Relaxed structures: Cmcm BaPd(010) on P42/mnm V8N(100)

4 cells of BaPd(010) on 3 of V8N(100), with [100] along [010]; the film is strained by −1.3% and −3.9% in the plane and +4.1% along its normal. The learned potential PET-MAD placed the film on the substrate, for up to three pairs of terminations. DFT then relaxed up to 6 Å on each side of the interface, with the rest of the substrate held and the rest of the film rigid, and the same atoms of each slab alone.

The interface (16 Ba, 9 N, 16 Pd and 72 V atoms), relaxed in r2SCAN+rVV10:
113
Lattice="0 8.6726 0 -8.8615 0 0 0 0 38.4" pbc="T T F"
V -5.913 7.174 7.508
V -2.96 7.174 7.508
V -0.006 7.174 7.508
V -7.386 5.369 7.921
V -4.432 5.369 7.921
V -1.478 5.369 7.921
V -5.91 3.298 7.993
V -2.956 3.298 7.993
V -0.002 3.298 7.993
V -7.387 1.157 8.149
V -4.433 1.157 8.149
V -1.48 1.157 8.149
N -5.912 8.618 8.744
N -2.958 8.618 8.744
N -0.004 8.618 8.744
V -7.388 7.683 9.83
V -4.434 7.683 9.83
V -1.481 7.683 9.83
V -5.908 5.475 9.928
V -2.954 5.475 9.928
V 0 5.475 9.928
V -7.386 3.352 10.017
V -4.432 3.352 10.017
V -1.478 3.352 10.017
V -5.909 1.304 10.218
V -2.955 1.304 10.218
V -0.001 1.304 10.218
V -7.385 5.709 11.875
V -4.431 5.709 11.875
V -1.477 5.709 11.875
V -8.86 7.684 12.097
V -5.906 7.684 12.097
V -2.952 7.684 12.097
V -7.385 1.101 12.214
V -4.431 1.101 12.214
V -1.477 1.101 12.214
V -5.908 3.359 12.231
V -2.954 3.359 12.231
V 0 3.359 12.231
N -7.385 4.336 13.209
N -4.431 4.336 13.209
N -1.477 4.336 13.209
V -8.86 5.326 14.193
V -5.908 5.322 14.171
V -2.95 5.322 14.173
V -7.395 7.588 14.221
V -4.425 7.594 14.203
V -1.457 7.588 14.222
V -8.856 0.994 14.348
V -5.916 0.991 14.317
V -2.936 0.993 14.316
V -4.427 2.961 14.543
V -7.396 2.988 14.584
V -1.457 2.99 14.585
V -5.921 7.339 16.17
V -2.92 7.342 16.173
V -8.854 7.367 16.238
V -4.42 5.302 16.325
V -7.383 5.313 16.428
V -1.462 5.315 16.431
V -4.421 0.971 16.539
V -5.929 3.191 16.488
V -2.913 3.195 16.488
V -7.387 0.988 16.626
V -1.456 0.993 16.631
V -8.853 3.235 16.593
N -5.914 0.012 17.602
N -2.926 0.012 17.606
N -8.851 0.025 17.707
V -4.419 7.565 18.244
V -4.416 3.232 18.348
V -5.787 5.346 18.39
V -3.04 5.351 18.407
V -7.369 7.535 18.39
V -1.47 7.537 18.403
V -8.844 5.383 18.569
V -7.353 3.351 18.654
V -1.481 3.357 18.663
V -8.847 1.436 19.024
V -5.853 1.351 18.956
V -2.987 1.358 18.951
Pd -1.837 5.713 20.482
Pd -6.942 5.755 20.476
Pd -1.752 1.498 21.126
Pd -6.89 1.482 21.192
Ba -4.428 3.688 21.437
Ba -4.406 7.886 21.445
Ba -8.812 7.776 21.707
Ba -8.781 3.76 21.866
Pd -5.342 1.431 23.593
Pd -0.625 1.395 23.937
Pd -4.971 5.758 24.037
Pd -0.496 5.771 24.337
Ba -2.698 3.546 24.766
Ba -2.695 7.951 24.801
Ba -7.03 3.563 24.93
Ba -7.051 7.939 24.876
Ba -4.878 1.415 27.553
Ba -0.447 1.415 27.553
Ba -4.878 5.752 27.553
Ba -0.447 5.752 27.553
Pd -7.091 3.59 28.401
Pd -2.66 3.59 28.401
Pd -7.091 7.927 28.401
Pd -2.66 7.927 28.401
Pd -4.875 3.579 30.015
Pd -0.444 3.579 30.015
Pd -4.875 7.915 30.015
Pd -0.444 7.915 30.015
Ba -7.086 1.415 30.992
Ba -2.656 1.415 30.992
Ba -7.086 5.751 30.992
Ba -2.656 5.751 30.992

The strained slab of Cmcm BaPd(010) alone (16 Ba and 16 Pd atoms), relaxed in r2SCAN+rVV10:
32
Lattice="0 8.6726 0 -8.8615 0 0 0 0 23.04" pbc="T T F"
Ba -4.77 3.58 6.737
Ba -0.339 3.58 6.737
Ba -4.77 7.916 6.737
Ba -0.339 7.916 6.737
Pd -6.991 1.41 7.714
Pd -2.56 1.41 7.714
Pd -6.991 5.746 7.714
Pd -2.56 5.746 7.714
Pd -4.775 1.415 9.331
Pd -0.344 1.415 9.331
Pd -4.775 5.752 9.331
Pd -0.344 5.752 9.331
Ba -6.986 3.581 10.174
Ba -2.555 3.581 10.174
Ba -6.986 7.917 10.174
Ba -2.555 7.917 10.174
Ba -4.772 1.408 12.864
Ba -0.342 1.408 12.864
Ba -4.772 5.744 12.864
Ba -0.342 5.744 12.864
Pd -6.986 3.583 13.712
Pd -2.555 3.583 13.712
Pd -6.986 7.919 13.712
Pd -2.555 7.919 13.712
Pd -4.77 3.571 15.325
Pd -0.339 3.571 15.325
Pd -4.77 7.908 15.325
Pd -0.339 7.908 15.325
Ba -6.981 1.407 16.303
Ba -2.551 1.407 16.303
Ba -6.981 5.744 16.303
Ba -2.551 5.744 16.303

The interface (16 Ba, 9 N, 16 Pd and 72 V atoms), relaxed in r2SCAN+rVV10:
113
Lattice="0 8.6726 0 -8.8615 0 0 0 0 38.4" pbc="T T F"
V -5.915 1.236 7.33
V -2.961 1.236 7.33
V -0.007 1.236 7.33
V -7.381 3.187 7.421
V -4.427 3.187 7.421
V -1.473 3.187 7.421
V -5.911 7.429 8.772
V -2.958 7.429 8.772
V -0.004 7.429 8.772
V -7.384 5.439 9.146
V -4.43 5.439 9.146
V -1.476 5.439 9.146
V -7.387 1.098 9.324
V -4.433 1.098 9.324
V -1.48 1.098 9.324
V -5.907 3.263 9.326
V -2.954 3.263 9.326
V 0 3.263 9.326
N -5.911 8.632 10.233
N -2.957 8.632 10.233
N -0.003 8.632 10.233
V -8.86 5.497 11.203
V -5.906 5.497 11.203
V -2.952 5.497 11.203
V -7.388 7.683 11.203
V -4.434 7.683 11.203
V -1.481 7.683 11.203
V -7.384 3.375 11.376
V -4.431 3.375 11.376
V -1.477 3.375 11.376
V -5.909 1.338 11.601
V -2.956 1.338 11.601
V -0.002 1.338 11.601
V -7.385 5.698 13.2
V -4.431 5.698 13.2
V -1.477 5.698 13.2
V -5.908 7.677 13.461
V -2.954 7.677 13.461
V 0 7.677 13.461
V -7.385 1.101 13.566
V -4.431 1.101 13.566
V -1.477 1.101 13.566
V -5.908 3.359 13.583
V -2.954 3.359 13.583
V 0 3.359 13.583
N -7.384 4.343 14.555
N -4.431 4.343 14.555
N -1.476 4.337 14.555
V -5.907 5.339 15.505
V -2.949 5.332 15.502
V -0.003 5.332 15.503
V -1.477 7.595 15.549
V -5.907 1.015 15.642
V -7.378 7.6 15.552
V -4.436 7.6 15.553
V -2.95 1.01 15.662
V -0.003 1.01 15.66
V -7.364 2.996 15.917
V -4.45 2.996 15.918
V -1.476 2.995 15.93
V -5.907 7.374 17.549
V -2.947 7.367 17.521
V -0.007 7.367 17.52
V -7.353 5.325 17.688
V -4.46 5.324 17.687
V -1.479 5.372 17.709
V -7.404 0.896 17.841
V -4.408 0.901 17.847
V -1.476 0.932 17.942
V -8.832 3.209 17.856
V -2.98 3.208 17.858
V -5.906 3.201 17.974
N -8.84 0.09 19.021
N -2.972 0.086 19.026
N -5.909 0.216 18.988
V -8.786 5.346 19.539
V -3.044 5.331 19.549
V -7.341 7.58 19.6
V -4.479 7.58 19.592
V -1.471 7.683 19.731
V -5.899 5.33 19.782
Pd -1.469 3.376 20.005
Ba -7.929 1.76 21.226
Ba -3.787 1.729 21.272
Pd -5.947 7.723 21.883
Pd -5.852 4.116 22.288
Ba -8.425 5.817 22.28
Ba -3.362 5.918 22.289
Pd -1.409 8.353 22.359
Pd -8.035 8.336 24.028
Pd -3.519 8.342 24.238
Pd -7.808 3.94 24.526
Pd -3.81 3.946 24.516
Ba -1.373 1.927 24.841
Ba -5.817 1.685 24.936
Ba -5.83 6.247 25.105
Ba -1.388 6.254 25.377
Ba -8.03 4.012 27.842
Ba -3.599 4.012 27.842
Ba -8.03 8.348 27.842
Ba -3.599 8.348 27.842
Pd -5.812 1.851 28.69
Pd -1.382 1.851 28.69
Pd -5.812 6.187 28.69
Pd -1.382 6.187 28.69
Pd -8.027 1.839 30.304
Pd -3.596 1.839 30.304
Pd -8.027 6.176 30.304
Pd -3.596 6.176 30.304
Ba -5.808 4.011 31.282
Ba -1.377 4.011 31.282
Ba -5.808 8.348 31.282
Ba -1.377 8.348 31.282
